Relaxed crystal structures

KMnO3 (P4mm), relaxed in r2SCAN+U:
{"group": "P4mm", "cell": {"a": 3.558, "c": 5.322}, "sites": [["K", "1a", 0, 0, 0], ["Mn", "1b", 0.5, 0.5, 0.502], ["O", "1b", 0.5, 0.5, 0.1902], ["O", "2c", 0.5, 0, 0.598]]}

BaMnO3 (P4mm), relaxed in r2SCAN+U:
{"group": "P4mm", "cell": {"a": 3.859, "c": 4.204}, "sites": [["Ba", "1a", 0, 0, 0], ["Mn", "1b", 0.5, 0.5, 0.4723], ["O", "1b", 0.5, 0.5, 0.0509], ["O", "2c", 0.5, 0, 0.5235]]}
